Relaxed structures: LiSrTiH6

A uniaxial stress strained LiSrTiH6 along [111]. Positive strain is tensile. The atoms and the rest of the lattice relaxed, so that the only stress is the imposed one.

LiSrTiH6 (F-43m), -1% uniaxial strain along [111], spin-polarized, relaxed in PBEsol (GPAW):
{"group": "R3m", "cell": {"a": 5.373, "c": 12.988}, "sites": [["H", "9b", 0.005, 0.5025, 0.4981], ["H", "9b", 0.1719, 0.3437, 0.3349], ["Li", "3a", 0, 0, 0.2495], ["Sr", "3a", 0, 0, 0.4998], ["Ti", "3a", 0, 0, 0.7517]]}

LiSrTiH6 (F-43m), -2% uniaxial strain along [111], spin-polarized, relaxed in PBEsol (GPAW):
{"group": "R3m", "cell": {"a": 5.394, "c": 12.857}, "sites": [["H", "9b", 0.0003, 0.5001, 0.4975], ["H", "9b", 0.174, 0.3481, 0.3347], ["Li", "3a", 0, 0, 0.2492], ["Sr", "3a", 0, 0, 0.4998], ["Ti", "3a", 0, 0, 0.7544]]}

LiSrTiH6 (F-43m), -3% uniaxial strain along [111], spin-polarized, relaxed in PBEsol (GPAW):
{"group": "R3m", "cell": {"a": 5.419, "c": 12.726}, "sites": [["H", "9b", 0.1702, 0.3404, 0.8292], ["H", "9b", 0.1773, 0.3546, 0.335], ["Li", "3a", 0, 0, 0.2491], ["Sr", "3a", 0, 0, 0.4997], ["Ti", "3a", 0, 0, 0.7587]]}

LiSrTiH6 (F-43m), -3% uniaxial strain along [111], other dimensions held, spin-polarized, relaxed in PBEsol (GPAW):
{"group": "R3m", "cell": {"a": 5.356, "c": 12.726}, "sites": [["H", "9b", 0.1687, 0.3375, 0.8305], ["H", "9b", 0.1743, 0.3487, 0.3344], ["Li", "3a", 0, 0, 0.2498], ["Sr", "3a", 0, 0, 0.4999], ["Ti", "3a", 0, 0, 0.7557]]}
